Relaxed structures from a DFT study of SiI3N(C(CH3)(NCH(CH3)2))(CH(CH3)2) adsorbed on Ni-terminated δ-Ni2Si(100) (axes b < a < c)

They can include metastable forms and reference structures, such as a clean host or a free molecule. Learned potentials proposed many of the starting structures, and made any amorphous part.

A slab (C8H17I3N2Ni72Si37), relaxed in rev-vdW-DF2 with the first 48 atoms held:
139
Lattice="13.1821 0 0 -5.6624 11.904 0 0 0 25" pbc="T T F"
Ni -0.02 1.707 6
Ni 10.021 3.691 6
Ni 6.881 5.675 6
Ni 3.74 7.659 6
Ni 0.599 9.643 6
Ni -2.542 11.627 6
Ni 4.464 1.849 6.646
Ni 1.323 3.833 6.646
Ni -1.818 5.817 6.646
Ni 8.223 7.801 6.646
Ni 5.083 9.785 6.646
Ni 1.942 11.769 6.646
Si 8.826 1.8 6.872
Si 5.686 3.784 6.872
Si 2.545 5.768 6.872
Si -0.596 7.752 6.872
Si -3.737 9.736 6.872
Si 6.305 11.72 6.872
Si 2.235 1.8 7.232
Si -0.905 3.784 7.232
Si 9.136 5.768 7.232
Si 5.995 7.752 7.232
Si 2.854 9.736 7.232
Si -0.286 11.72 7.232
Ni 11.055 1.849 7.459
Ni 7.914 3.833 7.459
Ni 4.773 5.817 7.459
Ni 1.632 7.801 7.459
Ni -1.508 9.785 7.459
Ni -4.649 11.769 7.459
Ni 6.571 1.707 8.104
Ni 3.43 3.691 8.104
Ni 0.289 5.675 8.104
Ni -2.851 7.659 8.104
Ni 7.19 9.643 8.104
Ni 4.049 11.627 8.104
Ni 3.47 0.277 8.508
Ni 0.33 2.261 8.508
Ni 10.371 4.245 8.508
Ni 7.23 6.229 8.508
Ni 4.09 8.213 8.508
Ni 0.949 10.197 8.508
Ni 12.169 0.135 9.154
Ni 9.028 2.119 9.154
Ni 5.887 4.103 9.154
Ni 2.747 6.087 9.154
Ni -0.394 8.071 9.154
Ni -3.535 10.055 9.154
Si 7.802 0.187 9.347
Si 4.663 2.172 9.349
Si 1.528 4.154 9.345
Si 8.439 8.12 9.336
Si 5.284 10.111 9.319
Si -1.618 6.138 9.352
Si 1.191 0.145 9.79
Si 11.224 2.118 9.792
Si 8.09 4.12 9.781
Si 4.962 6.114 9.755
Si 1.812 8.086 9.785
Si -1.333 10.065 9.79
Ni 5.554 0.104 9.92
Ni 2.425 2.101 9.928
Ni -0.722 4.071 9.909
Ni 9.319 6.053 9.926
Ni 6.189 8.05 9.875
Ni 3.037 10.029 9.903
Ni 6.892 2.22 10.524
Ni 0.609 6.196 10.527
Ni -2.523 8.169 10.533
Ni 10.02 0.215 10.627
Ni 3.807 4.281 10.583
Ni 7.511 10.135 10.579
Ni 0.003 1.749 11.034
Ni 10.059 3.74 11.034
Ni 3.787 7.656 11.042
Ni 0.624 9.687 11.045
Ni -2.521 11.672 11.044
Ni 6.845 5.706 11.058
Ni 5.048 9.759 11.542
Ni 4.437 1.829 11.577
Ni 1.311 3.794 11.57
Ni -1.831 5.797 11.584
Ni 8.208 7.761 11.559
Ni 1.929 11.719 11.581
Si 8.773 1.687 12.182
Ni 11.042 1.831 12.232
Si 5.63 3.714 12.227
Si -0.903 3.783 12.224
Ni 7.898 3.79 12.189
Si 2.489 5.683 12.174
Si 5.991 7.744 12.154
Ni 1.623 7.772 12.204
Ni -1.54 9.748 12.213
Si 2.868 9.725 12.22
Si 6.232 11.627 12.199
Ni -4.681 11.738 12.22
Si -0.31 11.702 12.244
Si 2.219 1.771 12.264
Si 9.115 5.742 12.255
Si -0.641 7.671 12.312
Si -3.801 9.647 12.274
Ni 4.752 5.821 12.492
Ni 6.539 1.663 12.871
Ni 3.39 3.639 12.911
Ni 0.28 5.63 12.895
Ni -2.884 7.61 12.893
Ni 7.135 9.601 12.956
Ni 4.031 11.575 13.131
H 11.129 2.113 14.275
H 2.128 8.188 14.541
H 1.349 10.617 14.576
H 8.668 2.446 14.723
I 4.803 6.062 15.045
H 0.119 9.405 14.963
N 4.005 11.664 15.147
H 12.088 0.976 15.268
C 11.26 1.697 15.296
C 1.051 9.867 15.322
C 2.102 8.774 15.488
I 7.024 9.585 15.458
N 3.493 9.38 15.589
C 8.797 2.05 15.742
C 9.971 1.075 15.814
H 11.541 2.54 15.945
H 7.847 1.582 16.042
Si 4.869 8.41 16.034
C 3.581 10.751 15.98
H 0.829 10.375 16.273
H 8.989 2.905 16.408
H 0.74 7.369 16.357
C 1.711 7.819 16.615
H 2.427 6.997 16.747
H 10.165 0.856 16.874
C 3.189 11.028 17.415
H 8.268 0.047 17.523
H 1.598 8.337 17.58
H 2.606 10.189 17.806
H 4.082 11.111 18.058
I 5.123 8.01 18.51

A slab (C8H17I3N2Ni72Si37), relaxed in rev-vdW-DF2 with the first 48 atoms held:
139
Lattice="13.1821 0 0 -5.6624 11.904 0 0 0 25" pbc="T T F"
Ni -0.02 1.707 6
Ni 10.021 3.691 6
Ni 6.881 5.675 6
Ni 3.74 7.659 6
Ni 0.599 9.643 6
Ni -2.542 11.627 6
Ni 4.464 1.849 6.646
Ni 1.323 3.833 6.646
Ni -1.818 5.817 6.646
Ni 8.223 7.801 6.646
Ni 5.083 9.785 6.646
Ni 1.942 11.769 6.646
Si 8.826 1.8 6.872
Si 5.686 3.784 6.872
Si 2.545 5.768 6.872
Si -0.596 7.752 6.872
Si -3.737 9.736 6.872
Si 6.305 11.72 6.872
Si 2.235 1.8 7.232
Si -0.905 3.784 7.232
Si 9.136 5.768 7.232
Si 5.995 7.752 7.232
Si 2.854 9.736 7.232
Si -0.286 11.72 7.232
Ni 11.055 1.849 7.459
Ni 7.914 3.833 7.459
Ni 4.773 5.817 7.459
Ni 1.632 7.801 7.459
Ni -1.508 9.785 7.459
Ni -4.649 11.769 7.459
Ni 6.571 1.707 8.104
Ni 3.43 3.691 8.104
Ni 0.289 5.675 8.104
Ni -2.851 7.659 8.104
Ni 7.19 9.643 8.104
Ni 4.049 11.627 8.104
Ni 3.47 0.277 8.508
Ni 0.33 2.261 8.508
Ni 10.371 4.245 8.508
Ni 7.23 6.229 8.508
Ni 4.09 8.213 8.508
Ni 0.949 10.197 8.508
Ni 12.169 0.135 9.154
Ni 9.028 2.119 9.154
Ni 5.887 4.103 9.154
Ni 2.747 6.087 9.154
Ni -0.394 8.071 9.154
Ni -3.535 10.055 9.154
Si 7.815 0.18 9.293
Si 4.67 2.178 9.34
Si 1.524 4.152 9.31
Si -1.618 6.146 9.342
Si 8.427 8.129 9.357
Si 5.291 10.103 9.362
Si 8.096 4.131 9.731
Si 1.185 0.141 9.792
Si 11.227 2.134 9.791
Si 4.954 6.08 9.796
Si 1.806 8.077 9.788
Si -1.327 10.073 9.789
Ni 5.575 0.132 9.889
Ni 2.421 2.087 9.893
Ni -0.73 4.075 9.89
Ni 9.321 6.064 9.91
Ni 6.177 8.033 9.918
Ni 3.042 10.013 9.913
Ni 10.053 0.221 10.53
Ni -2.528 8.176 10.533
Ni 7.514 10.152 10.54
Ni 6.928 2.315 10.645
Ni 3.747 4.173 10.618
Ni 0.593 6.179 10.561
Ni 0.007 1.753 11.043
Ni 3.776 7.696 11.044
Ni 0.623 9.689 11.049
Ni -2.517 11.67 11.046
Ni 9.952 3.716 11.063
Ni 6.935 5.637 11.056
Ni 1.306 3.795 11.524
Ni 1.931 11.744 11.495
Ni 4.445 1.828 11.575
Ni -1.832 5.774 11.568
Ni 8.194 7.766 11.582
Ni 5.06 9.767 11.596
Si 8.776 1.76 12.118
Si 2.502 5.685 12.141
Si 2.23 1.787 12.198
Ni 11.034 1.808 12.211
Si -0.933 3.75 12.191
Si 9.13 5.749 12.207
Ni 4.777 5.775 12.216
Si 5.985 7.736 12.232
Ni 1.609 7.77 12.207
Ni -1.54 9.731 12.219
Si 2.83 9.721 12.243
Ni -4.679 11.735 12.221
Si -0.32 11.672 12.17
Si 5.624 3.666 12.264
Si -0.654 7.65 12.315
Si -3.799 9.646 12.327
Si 6.24 11.629 12.356
Ni 7.887 3.836 12.61
Ni 6.549 1.578 12.95
Ni 0.278 5.605 12.916
Ni -2.885 7.599 12.894
Ni 7.156 9.592 12.915
Ni 3.973 11.609 12.888
Ni 3.358 3.651 13.09
H 0.972 2.837 14.515
H 1.073 5.509 14.51
H 5.468 5.939 14.582
H 4.438 0.999 14.97
N 2.801 3.81 15.068
I 8.276 4.447 15.101
H 3.768 6.187 15.059
I 7.172 0.696 15.246
H 2.698 1.157 15.151
H -0.469 4.681 15.16
C 1.369 3.488 15.316
C 0.614 4.822 15.284
C 3.78 2.995 15.425
C 4.793 6.109 15.439
C 3.657 1.501 15.557
N 4.959 3.588 15.908
H 5.081 7.067 15.901
Si 6.551 2.925 16.217
H 0.776 5.394 16.213
C 4.922 4.995 16.469
H 3.759 1.182 16.607
H 1.407 1.774 16.714
C 1.087 2.821 16.67
H 0.001 2.836 16.848
H 5.923 5.113 16.927
H 2.893 5.193 17.227
H 1.571 3.37 17.491
C 3.917 5.135 17.611
H 4.131 6.066 18.155
H 3.995 4.299 18.321
I 6.97 2.829 18.682

A slab (C8H17I3N2Ni72Si37), relaxed in rev-vdW-DF2 with the first 48 atoms held:
139
Lattice="13.1821 0 0 -5.6624 11.904 0 0 0 25" pbc="T T F"
Ni -0.02 1.707 6
Ni 10.021 3.691 6
Ni 6.881 5.675 6
Ni 3.74 7.659 6
Ni 0.599 9.643 6
Ni -2.542 11.627 6
Ni 4.464 1.849 6.646
Ni 1.323 3.833 6.646
Ni -1.818 5.817 6.646
Ni 8.223 7.801 6.646
Ni 5.083 9.785 6.646
Ni 1.942 11.769 6.646
Si 8.826 1.8 6.872
Si 5.686 3.784 6.872
Si 2.545 5.768 6.872
Si -0.596 7.752 6.872
Si -3.737 9.736 6.872
Si 6.305 11.72 6.872
Si 2.235 1.8 7.232
Si -0.905 3.784 7.232
Si 9.136 5.768 7.232
Si 5.995 7.752 7.232
Si 2.854 9.736 7.232
Si -0.286 11.72 7.232
Ni 11.055 1.849 7.459
Ni 7.914 3.833 7.459
Ni 4.773 5.817 7.459
Ni 1.632 7.801 7.459
Ni -1.508 9.785 7.459
Ni -4.649 11.769 7.459
Ni 6.571 1.707 8.104
Ni 3.43 3.691 8.104
Ni 0.289 5.675 8.104
Ni -2.851 7.659 8.104
Ni 7.19 9.643 8.104
Ni 4.049 11.627 8.104
Ni 3.47 0.277 8.508
Ni 0.33 2.261 8.508
Ni 10.371 4.245 8.508
Ni 7.23 6.229 8.508
Ni 4.09 8.213 8.508
Ni 0.949 10.197 8.508
Ni 12.169 0.135 9.154
Ni 9.028 2.119 9.154
Ni 5.887 4.103 9.154
Ni 2.747 6.087 9.154
Ni -0.394 8.071 9.154
Ni -3.535 10.055 9.154
Si 1.531 4.158 9.341
Si -1.613 6.137 9.327
Si 8.431 8.128 9.324
Si 5.282 10.115 9.331
Si 7.805 0.186 9.359
Si 4.674 2.172 9.351
Si 1.196 0.149 9.75
Si 11.234 2.126 9.792
Si 8.087 4.11 9.791
Si 4.955 6.105 9.79
Si 1.806 8.077 9.787
Si -1.347 10.057 9.794
Ni 5.554 0.098 9.917
Ni 2.424 2.094 9.891
Ni -0.719 4.068 9.895
Ni 9.32 6.058 9.885
Ni 6.194 8.068 9.895
Ni 3.033 10.021 9.921
Ni 10.026 0.237 10.53
Ni 6.892 2.215 10.534
Ni 3.755 4.206 10.53
Ni 0.611 6.173 10.544
Ni -2.543 8.139 10.629
Ni 7.559 10.228 10.661
Ni 0.024 1.671 11.047
Ni 10.049 3.735 11.044
Ni 6.913 5.736 11.047
Ni 3.759 7.692 11.047
Ni 0.625 9.689 11.038
Ni -2.59 11.664 11.052
Ni -1.854 5.787 11.548
Ni 8.228 7.786 11.548
Ni 5.068 9.748 11.549
Ni 4.453 1.812 11.576
Ni 1.293 3.8 11.565
Ni 1.932 11.74 11.589
Si 2.232 1.787 12.173
Ni 11.033 1.797 12.208
Si -0.926 3.736 12.195
Ni 7.886 3.804 12.2
Ni 4.743 5.762 12.22
Si 9.124 5.79 12.193
Si -0.671 7.666 12.211
Si 5.968 7.702 12.18
Ni 1.598 7.757 12.211
Si 2.844 9.702 12.249
Ni -1.535 9.769 12.199
Si 6.258 11.616 12.226
Si -0.295 11.705 12.232
Si 8.775 1.717 12.332
Si 5.628 3.687 12.332
Si 2.482 5.674 12.329
Si -3.793 9.639 12.266
Ni -4.653 11.754 12.548
Ni 6.545 1.655 12.91
Ni 3.39 3.634 12.893
Ni 0.231 5.619 12.89
Ni 4.032 11.563 12.894
Ni 7.124 9.532 12.987
Ni -2.853 7.612 13.15
H 10.076 4.622 14.284
H -0.759 5.352 14.535
H -0.284 9.098 14.617
H -1.642 11.241 14.673
I 1.14 0.677 15.013
H 0.619 10.547 15.072
N -2.607 7.432 15.172
C 9.814 5.008 15.276
H 8.783 5.391 15.25
I 7.101 8.903 15.419
C -0.176 9.86 15.401
C -0.937 5.623 15.605
C -1.457 10.666 15.6
N -2.673 9.751 15.705
C -2.391 6.066 15.77
H -0.214 6.395 15.899
H 9.842 4.154 15.973
C -2.417 8.39 16.039
H -0.748 4.708 16.188
Si -4.215 10.386 16.17
H 0.162 9.382 16.334
H 5.212 0.43 16.492
H -2.588 6.156 16.846
C -1.278 11.655 16.752
H 3.498 0.374 16.927
H -1.093 7.489 17.54
C -1.941 8.181 17.463
H -1.017 11.152 17.695
H -1.656 9.142 17.899
H -2.759 7.783 18.088
I -4.548 10.717 18.637
